Relaxed structures from a DFT study of Al at the coincidence interface of Ru(0001) with Al-terminated α-Al2O3(0001)

They can include metastable forms and reference structures, such as a clean host or a free molecule. Learned potentials proposed many of the starting structures, and made any amorphous part.

A periodic cell (Al32O48Ru84), relaxed in r2SCAN with the first 28 atoms held:
164
Lattice="8.113 4.684 0 -8.113 4.684 0 0 0 24.559" pbc="T T T"
O 1.325 0.843 20.121
O 0.068 3.117 20.121
O 2.665 3.068 20.121
O -2.732 3.185 20.121
O 5.381 3.185 20.121
O -1.391 5.41 20.121
O 6.722 5.41 20.121
O -3.988 5.459 20.121
O 1.325 5.527 20.121
O 4.125 5.459 20.121
O 0.068 7.801 20.121
O 2.665 7.752 20.121
Al -1.352 2.343 20.735
Al -5.408 4.685 20.735
Al 2.705 4.685 20.735
Al -1.352 7.027 20.735
Ru 0.008 1.559 23.191
Ru 2.704 1.57 23.191
Ru -4.048 3.901 23.191
Ru -1.353 3.912 23.191
Ru 1.346 3.899 23.191
Ru 4.064 3.901 23.191
Ru 6.76 3.912 23.191
Ru -2.71 6.241 23.191
Ru 0.008 6.243 23.191
Ru 5.403 6.241 23.191
Ru 2.704 6.254 23.191
Ru 1.346 8.583 23.191
Ru 0.001 0.001 0.693
Ru -4.055 2.343 0.693
Ru -1.351 2.343 0.664
Ru 1.353 2.343 0.7
Ru 4.058 2.343 0.693
Ru -5.408 4.685 0.664
Ru -2.703 4.685 0.7
Ru 0.001 4.685 0.693
Ru 2.705 4.685 0.664
Ru 5.41 4.685 0.7
Ru -1.351 7.027 0.664
Ru 1.353 7.027 0.7
Ru 0 1.56 2.819
Ru 2.704 1.562 2.819
Ru -4.056 3.902 2.819
Ru -1.353 3.905 2.819
Ru 1.35 3.903 2.819
Ru 4.057 3.902 2.819
Ru 6.76 3.905 2.819
Ru -2.706 6.245 2.819
Ru 0 6.244 2.819
Ru 2.704 6.247 2.819
Ru 5.407 6.245 2.819
Ru 1.35 8.587 2.819
Ru 0 0 4.956
Ru -4.056 2.342 4.956
Ru -1.352 2.342 4.959
Ru 1.353 2.342 4.965
Ru 4.057 2.342 4.956
Ru -5.408 4.685 4.959
Ru -2.704 4.685 4.965
Ru 0 4.684 4.956
Ru 2.705 4.685 4.959
Ru 5.409 4.684 4.965
Ru -1.352 7.027 4.959
Ru 1.353 7.027 4.965
Ru -2.707 1.563 7.098
Ru 0 1.559 7.098
Ru 2.706 1.562 7.098
Ru -6.763 3.905 7.098
Ru -4.057 3.901 7.098
Ru -1.351 3.904 7.098
Ru 1.35 3.905 7.098
Ru 4.056 3.901 7.098
Ru 6.762 3.904 7.098
Ru -2.707 6.247 7.098
Ru 0 6.243 7.098
Ru 2.706 6.246 7.098
Ru 0 0 9.246
Ru -4.057 2.342 9.246
Ru -1.351 2.343 9.232
Ru 1.353 2.343 9.231
Ru 4.056 2.342 9.246
Ru -5.408 4.685 9.232
Ru -2.704 4.685 9.231
Ru 0 4.684 9.246
Ru 2.705 4.685 9.232
Ru 5.409 4.685 9.231
Ru -1.351 7.027 9.232
Ru 1.353 7.027 9.231
Ru 2.645 1.532 11.283
Ru 0.004 1.628 11.282
Ru -1.412 3.874 11.283
Ru 1.408 3.867 11.282
Ru 6.701 3.874 11.283
Ru -4.052 3.971 11.282
Ru 4.061 3.97 11.282
Ru -2.648 6.209 11.282
Ru 2.645 6.216 11.283
Ru 5.465 6.209 11.282
Ru 0.004 6.313 11.282
Ru 1.408 8.551 11.282
Al 0.001 0.001 13.271
Al -4.056 2.342 13.271
Al 4.057 2.342 13.271
Al 0.001 4.685 13.271
O 2.579 1.526 13.585
O 0.034 1.689 13.586
O 1.447 3.812 13.586
O -1.478 3.868 13.585
O 6.635 3.869 13.585
O -4.023 4.031 13.585
O 4.09 4.031 13.585
O -2.61 6.154 13.586
O 2.579 6.21 13.585
O 5.503 6.154 13.586
O 0.034 6.373 13.585
O 1.447 8.496 13.586
Al -1.351 2.342 14.573
Al -5.408 4.684 14.572
Al 2.705 4.684 14.572
Al -1.351 7.027 14.572
Al 1.353 2.342 14.836
Al -2.704 4.684 14.836
Al 5.41 4.684 14.836
Al 1.353 7.027 14.836
O -1.34 0.877 15.742
O -2.626 3.065 15.742
O -0.088 3.085 15.742
O -5.396 3.219 15.742
O 2.717 3.219 15.742
O -6.683 5.407 15.742
O -4.145 5.427 15.742
O 1.43 5.407 15.742
O 3.968 5.427 15.742
O -1.34 5.561 15.742
O -2.626 7.749 15.742
O -0.088 7.769 15.742
Al 0.001 0.001 16.697
Al -4.056 2.342 16.697
Al 4.057 2.342 16.697
Al 0.001 4.684 16.697
Al -1.351 2.343 17.189
Al -5.408 4.685 17.189
Al 2.705 4.685 17.189
Al -1.352 7.027 17.189
O 0.022 1.452 17.949
O 2.79 1.636 17.949
O -4.034 3.794 17.949
O 4.079 3.794 17.949
O 1.247 3.94 17.949
O -1.267 3.978 17.949
O 6.846 3.978 17.949
O 0.022 6.136 17.949
O -2.81 6.282 17.949
O 2.79 6.32 17.949
O 5.303 6.282 17.949
O 1.247 8.624 17.949
Al 1.353 2.343 19.023
Al -2.704 4.685 19.023
Al 5.409 4.685 19.023
Al 1.353 7.027 19.023
Al 0.001 0.001 19.278
Al -4.056 2.343 19.278
Al 4.057 2.343 19.278
Al 0.001 4.685 19.278

A slab (Al33O48Ru83), relaxed in r2SCAN with the first 28 atoms held:
164
Lattice="8.113 4.684 0 -8.113 4.684 0 0 0 35.43" pbc="T T F"
O 1.324 0.843 13.208
O 0.068 3.117 13.208
O 2.665 3.068 13.208
O -2.732 3.185 13.208
O 5.381 3.185 13.208
O -1.392 5.41 13.208
O 6.721 5.41 13.208
O -3.989 5.459 13.208
O 1.324 5.527 13.208
O 4.124 5.459 13.208
O 0.068 7.801 13.208
O 2.665 7.752 13.208
Al -1.352 2.343 13.822
Al -5.409 4.685 13.822
Al 2.704 4.685 13.822
Al -1.352 7.027 13.822
Ru 0.008 1.559 16.278
Ru 2.703 1.57 16.278
Ru -4.049 3.901 16.278
Ru -1.353 3.912 16.278
Ru 1.346 3.899 16.278
Ru 4.064 3.901 16.278
Ru 6.76 3.912 16.278
Ru -2.711 6.241 16.278
Ru 0.008 6.243 16.278
Ru 5.402 6.241 16.278
Ru 2.703 6.254 16.278
Ru 1.346 8.583 16.278
Al 0 0.001 6.501
Al -4.056 2.343 6.501
Al 4.057 2.343 6.501
Al 0 4.685 6.501
O 2.595 1.543 6.692
O 0.039 1.667 6.692
O 1.423 3.818 6.692
O -1.462 3.885 6.692
O 6.651 3.885 6.692
O -4.018 4.009 6.692
O 4.095 4.009 6.692
O -2.633 6.16 6.692
O 2.595 6.227 6.692
O 5.48 6.16 6.692
O 0.039 6.351 6.692
O 1.423 8.502 6.692
Al -1.352 2.343 7.596
Al -5.409 4.685 7.596
Al 2.704 4.685 7.596
Al -1.352 7.027 7.596
Al 1.352 2.343 7.854
Al -2.704 4.685 7.854
Al 5.409 4.685 7.854
Al 1.352 7.027 7.854
O -1.35 0.883 8.86
O -2.617 3.071 8.86
O -0.089 3.074 8.86
O -5.407 3.225 8.86
O 2.706 3.225 8.86
O -6.673 5.413 8.86
O -4.145 5.416 8.86
O 1.44 5.413 8.86
O 3.968 5.416 8.86
O -1.35 5.567 8.86
O -2.617 7.755 8.86
O -0.089 7.758 8.86
Al 0 0.001 9.742
Al -4.056 2.343 9.742
Al 4.057 2.343 9.742
Al 0 4.685 9.742
Al -1.352 2.343 10.195
Al -5.409 4.685 10.195
Al 2.704 4.685 10.195
Al -1.352 7.027 10.195
O 0.01 1.455 11.06
O 2.792 1.625 11.06
O -4.046 3.797 11.06
O 4.067 3.797 11.06
O 1.254 3.949 11.059
O -1.264 3.967 11.059
O 6.849 3.967 11.06
O 0.01 6.139 11.06
O -2.802 6.291 11.059
O 2.792 6.309 11.059
O 5.311 6.291 11.059
O 1.254 8.633 11.059
Al 1.352 2.343 12.045
Al -2.704 4.685 12.045
Al 5.409 4.685 12.045
Al 1.352 7.027 12.045
Al 0 0.001 12.316
Al -4.056 2.343 12.316
Al 4.057 2.343 12.316
Al 0 4.685 12.316
Ru 0 0 18.332
Ru -4.056 2.343 18.332
Ru -1.353 2.343 18.306
Ru 1.352 2.345 18.329
Ru 4.056 2.343 18.332
Ru -5.409 4.684 18.306
Ru -2.705 4.685 18.335
Ru 0.002 4.683 18.326
Ru 2.702 4.683 18.302
Ru 5.409 4.686 18.335
Ru -1.353 7.026 18.306
Ru 1.352 7.026 18.335
Ru -2.705 1.562 20.462
Ru -0.003 1.563 20.458
Ru 2.702 1.563 20.458
Ru -4.059 3.903 20.459
Ru -1.353 3.902 20.458
Ru 1.349 3.902 20.478
Ru 4.053 3.902 20.458
Ru 6.758 3.903 20.459
Ru -2.708 6.246 20.462
Ru -0.001 6.244 20.458
Ru 2.701 6.245 20.458
Ru 1.35 8.585 20.462
Ru -4.058 2.344 22.598
Ru -1.355 2.342 22.61
Ru 1.35 2.342 22.601
Ru 4.054 2.342 22.614
Ru -5.41 4.683 22.595
Ru -2.709 4.684 22.599
Ru -0.002 4.684 22.6
Ru 2.701 4.684 22.597
Ru 5.408 4.684 22.599
Ru 8.109 4.682 22.598
Ru -1.355 7.027 22.595
Ru 1.349 7.026 22.615
Ru -2.706 1.562 24.749
Ru -0.006 1.559 24.733
Ru -4.059 3.903 24.737
Ru -1.358 3.902 24.733
Ru 1.35 3.904 24.748
Ru 4.056 3.903 24.733
Ru 6.758 3.904 24.737
Ru -5.411 6.243 24.733
Ru -2.709 6.246 24.749
Ru -0.005 6.247 24.733
Ru 2.702 6.247 24.733
Ru 1.349 8.586 24.749
Ru 1.351 2.351 26.841
Ru 0.006 4.681 26.841
Ru 2.695 4.681 26.84
Ru -4.056 2.346 26.878
Ru -1.347 2.347 26.879
Ru 4.047 2.347 26.88
Ru -5.409 4.683 26.875
Ru -2.709 4.685 26.877
Ru 5.411 4.685 26.878
Ru 8.11 4.683 26.877
Ru -1.355 7.029 26.875
Ru 1.35 7.019 26.88
Ru -0.011 1.534 28.929
Ru -2.699 1.566 28.926
Ru -4.058 3.905 28.92
Ru -1.382 3.911 28.929
Ru 4.082 3.91 28.928
Ru 6.76 3.904 28.92
Ru -5.404 6.221 28.928
Ru -2.715 6.25 28.925
Ru -0.021 6.263 28.928
Ru 2.721 6.267 28.928
Ru 1.35 8.579 28.925
Al 1.35 3.903 29.085

A slab (Al33O48Ru83), relaxed in r2SCAN with the first 28 atoms held:
164
Lattice="8.113 4.684 0 -8.113 4.684 0 0 0 35.43" pbc="T T F"
O 1.324 0.843 13.208
O 0.068 3.117 13.208
O 2.665 3.068 13.208
O -2.732 3.185 13.208
O 5.381 3.185 13.208
O -1.392 5.41 13.208
O 6.721 5.41 13.208
O -3.989 5.459 13.208
O 1.324 5.527 13.208
O 4.124 5.459 13.208
O 0.068 7.801 13.208
O 2.665 7.752 13.208
Al -1.352 2.343 13.822
Al -5.409 4.685 13.822
Al 2.704 4.685 13.822
Al -1.352 7.027 13.822
Ru 0.008 1.559 16.278
Ru 2.703 1.57 16.278
Ru -4.049 3.901 16.278
Ru -1.353 3.912 16.278
Ru 1.346 3.899 16.278
Ru 4.064 3.901 16.278
Ru 6.76 3.912 16.278
Ru -2.711 6.241 16.278
Ru 0.008 6.243 16.278
Ru 5.402 6.241 16.278
Ru 2.703 6.254 16.278
Ru 1.346 8.583 16.278
Al 0 0.001 6.501
Al -4.056 2.343 6.501
Al 4.057 2.343 6.501
Al 0 4.685 6.501
O 2.595 1.543 6.691
O 0.039 1.667 6.692
O 1.423 3.818 6.691
O -1.462 3.885 6.691
O 6.651 3.885 6.691
O -4.018 4.009 6.691
O 4.095 4.008 6.691
O -2.633 6.16 6.691
O 2.595 6.227 6.691
O 5.48 6.16 6.691
O 0.039 6.351 6.691
O 1.423 8.502 6.691
Al -1.352 2.343 7.595
Al -5.409 4.685 7.595
Al 2.704 4.685 7.595
Al -1.352 7.027 7.595
Al 1.352 2.343 7.853
Al -2.704 4.685 7.853
Al 5.409 4.685 7.853
Al 1.352 7.027 7.853
O -1.35 0.883 8.86
O -2.617 3.071 8.86
O -0.089 3.074 8.86
O -5.407 3.225 8.86
O 2.706 3.225 8.86
O -6.673 5.413 8.86
O -4.145 5.416 8.86
O 1.44 5.413 8.86
O 3.968 5.416 8.86
O -1.35 5.567 8.86
O -2.617 7.755 8.86
O -0.089 7.758 8.86
Al 0 0.001 9.742
Al -4.056 2.343 9.742
Al 4.057 2.343 9.742
Al 0 4.685 9.742
Al -1.352 2.343 10.195
Al -5.409 4.685 10.195
Al 2.704 4.685 10.195
Al -1.352 7.027 10.195
O 0.01 1.455 11.059
O 2.792 1.625 11.06
O -4.046 3.797 11.059
O 4.067 3.797 11.059
O 1.254 3.949 11.059
O -1.264 3.967 11.059
O 6.849 3.967 11.059
O 0.01 6.139 11.06
O -2.802 6.291 11.059
O 2.792 6.309 11.059
O 5.311 6.291 11.059
O 1.254 8.633 11.059
Al 1.352 2.343 12.045
Al -2.704 4.685 12.044
Al 5.409 4.684 12.045
Al 1.353 7.027 12.045
Al 0 0.001 12.316
Al -4.057 2.343 12.316
Al 4.057 2.343 12.316
Al 0 4.684 12.316
Ru 0.001 0.001 18.338
Ru -4.054 2.342 18.331
Ru -1.353 2.341 18.302
Ru 1.353 2.342 18.33
Ru 4.055 2.342 18.331
Ru -5.409 4.686 18.303
Ru -2.704 4.685 18.338
Ru 0 4.687 18.331
Ru 2.704 4.685 18.309
Ru 5.409 4.686 18.33
Ru -1.351 7.027 18.303
Ru 1.351 7.027 18.33
Ru 0 1.562 20.464
Ru 2.701 1.562 20.47
Ru -4.058 3.902 20.459
Ru -1.353 3.905 20.459
Ru 1.349 3.903 20.459
Ru 4.056 3.902 20.459
Ru 6.758 3.904 20.464
Ru -2.707 6.246 20.459
Ru 0 6.248 20.47
Ru 2.704 6.247 20.459
Ru 5.408 6.243 20.469
Ru 1.35 8.587 20.463
Ru -0.001 0 22.629
Ru -4.059 2.343 22.602
Ru -1.357 2.346 22.594
Ru 1.353 2.347 22.599
Ru 4.056 2.343 22.602
Ru -5.406 4.685 22.595
Ru -2.706 4.684 22.597
Ru -0.001 4.683 22.602
Ru 2.702 4.684 22.594
Ru 5.401 4.685 22.599
Ru -1.355 7.021 22.595
Ru 1.353 7.022 22.598
Ru -2.707 1.563 24.74
Ru -0.001 1.564 24.716
Ru 2.705 1.563 24.74
Ru -6.761 3.902 24.716
Ru -4.059 3.901 24.739
Ru -1.352 3.904 24.739
Ru 1.348 3.905 24.739
Ru 4.055 3.901 24.74
Ru 6.757 3.903 24.715
Ru -2.708 6.247 24.74
Ru -0.001 6.244 24.74
Ru 2.704 6.247 24.74
Al 0 0.002 26.879
Ru -4.061 2.345 26.883
Ru -1.37 2.348 26.881
Ru 1.37 2.349 26.882
Ru 4.059 2.345 26.885
Ru -5.395 4.698 26.88
Ru -2.705 4.685 26.886
Ru 0 4.681 26.883
Ru 2.703 4.685 26.885
Ru 5.395 4.698 26.881
Ru -1.348 7.01 26.879
Ru 1.347 7.009 26.883
Ru -2.715 1.567 28.917
Ru -0.001 1.58 28.933
Ru 2.714 1.568 28.917
Ru -6.747 3.896 28.933
Ru -4.072 3.903 28.93
Ru -1.342 3.891 28.93
Ru 1.343 3.891 28.93
Ru 4.073 3.904 28.93
Ru 6.747 3.897 28.932
Ru -0.001 6.234 28.917
Ru -2.697 6.262 28.929
Ru 2.697 6.262 28.93

A slab (Al32O48Ru84), relaxed in r2SCAN with the first 28 atoms held:
164
Lattice="8.113 4.684 0 -8.113 4.684 0 0 0 35.43" pbc="T T F"
O 1.324 0.843 13.208
O 0.068 3.117 13.208
O 2.665 3.068 13.208
O -2.732 3.185 13.208
O 5.381 3.185 13.208
O -1.392 5.41 13.208
O 6.721 5.41 13.208
O -3.989 5.459 13.208
O 1.324 5.527 13.208
O 4.124 5.459 13.208
O 0.068 7.801 13.208
O 2.665 7.752 13.208
Al -1.352 2.343 13.822
Al -5.409 4.685 13.822
Al 2.704 4.685 13.822
Al -1.352 7.027 13.822
Ru 0.008 1.559 16.278
Ru 2.703 1.57 16.278
Ru -4.049 3.901 16.278
Ru -1.353 3.912 16.278
Ru 1.346 3.899 16.278
Ru 4.064 3.901 16.278
Ru 6.76 3.912 16.278
Ru -2.711 6.241 16.278
Ru 0.008 6.243 16.278
Ru 5.402 6.241 16.278
Ru 2.703 6.254 16.278
Ru 1.346 8.583 16.278
Al 0 0.001 6.501
Al -4.056 2.343 6.501
Al 4.057 2.343 6.501
Al 0 4.685 6.501
O 2.595 1.544 6.693
O 0.039 1.667 6.693
O 1.423 3.818 6.693
O -1.462 3.885 6.693
O 6.651 3.885 6.693
O -4.018 4.009 6.693
O 4.095 4.008 6.693
O -2.633 6.16 6.693
O 2.595 6.228 6.693
O 5.48 6.16 6.693
O 0.039 6.351 6.693
O 1.423 8.502 6.693
Al -1.352 2.343 7.596
Al -5.409 4.685 7.596
Al 2.704 4.685 7.596
Al -1.352 7.027 7.596
Al 1.352 2.343 7.854
Al -2.704 4.685 7.854
Al 5.409 4.685 7.854
Al 1.352 7.027 7.854
O -1.35 0.883 8.861
O -2.617 3.071 8.861
O -0.089 3.074 8.861
O -5.407 3.225 8.861
O 2.706 3.225 8.861
O -6.673 5.413 8.861
O -4.145 5.416 8.861
O 1.44 5.413 8.861
O 3.968 5.416 8.861
O -1.351 5.567 8.861
O -2.617 7.755 8.861
O -0.089 7.758 8.861
Al 0 0.001 9.742
Al -4.056 2.343 9.742
Al 4.057 2.343 9.742
Al 0 4.685 9.742
Al -1.352 2.343 10.196
Al -5.409 4.685 10.196
Al 2.704 4.685 10.196
Al -1.352 7.027 10.196
O 0.01 1.455 11.06
O 2.792 1.624 11.06
O -4.046 3.797 11.06
O 4.067 3.797 11.06
O 1.254 3.949 11.06
O -1.264 3.967 11.06
O 6.849 3.967 11.06
O 0.01 6.139 11.06
O -2.802 6.291 11.06
O 2.792 6.309 11.06
O 5.311 6.291 11.06
O 1.254 8.633 11.06
Al 1.352 2.343 12.045
Al -2.704 4.685 12.045
Al 5.409 4.685 12.045
Al 1.352 7.027 12.045
Al 0 0.001 12.316
Al -4.056 2.343 12.316
Al 4.057 2.343 12.316
Al 0 4.685 12.316
Ru 0 0.001 18.33
Ru -4.056 2.343 18.33
Ru -1.353 2.343 18.305
Ru 1.352 2.343 18.333
Ru 4.056 2.343 18.33
Ru -5.409 4.685 18.305
Ru -2.704 4.685 18.333
Ru 0 4.685 18.33
Ru 2.704 4.685 18.305
Ru 5.409 4.685 18.333
Ru -1.353 7.027 18.305
Ru 1.352 7.027 18.334
Ru -0.002 1.561 20.46
Ru 2.702 1.562 20.46
Ru -4.058 3.903 20.46
Ru -1.355 3.904 20.46
Ru 1.349 3.903 20.46
Ru 4.055 3.903 20.46
Ru 6.758 3.904 20.46
Ru -2.707 6.245 20.46
Ru -0.002 6.245 20.46
Ru 2.702 6.246 20.46
Ru 5.406 6.245 20.46
Ru 1.349 8.587 20.46
Ru -4.059 2.342 22.601
Ru -1.354 2.342 22.598
Ru 1.35 2.342 22.602
Ru 4.054 2.342 22.601
Ru -5.411 4.684 22.598
Ru -2.707 4.684 22.602
Ru -0.002 4.684 22.601
Ru 2.702 4.684 22.598
Ru 5.406 4.684 22.602
Ru 8.111 4.684 22.601
Ru -1.354 7.026 22.598
Ru 1.35 7.026 22.602
Ru -0.003 1.562 24.739
Ru 2.701 1.562 24.739
Ru -4.059 3.904 24.739
Ru -1.355 3.904 24.739
Ru 1.35 3.904 24.739
Ru 4.053 3.904 24.739
Ru 6.758 3.904 24.739
Ru -2.707 6.246 24.739
Ru -0.003 6.246 24.739
Ru 2.701 6.245 24.739
Ru 5.406 6.246 24.739
Ru 1.349 8.588 24.739
Ru -0.001 0.002 26.875
Ru -4.058 2.344 26.875
Ru -1.353 2.344 26.873
Ru 1.351 2.344 26.875
Ru 4.055 2.344 26.875
Ru -5.41 4.686 26.873
Ru -2.706 4.686 26.875
Ru -0.001 4.686 26.875
Ru 2.703 4.686 26.873
Ru 5.407 4.686 26.875
Ru -1.353 7.028 26.873
Ru 1.351 7.028 26.875
Ru -2.705 1.563 28.919
Ru -0.001 1.563 28.919
Ru 2.704 1.563 28.919
Ru -6.762 3.904 28.919
Ru -4.058 3.905 28.919
Ru -1.354 3.905 28.919
Ru 1.351 3.905 28.919
Ru 4.055 3.904 28.919
Ru 6.76 3.905 28.919
Ru -2.706 6.247 28.919
Ru -0.001 6.247 28.919
Ru 2.703 6.247 28.919
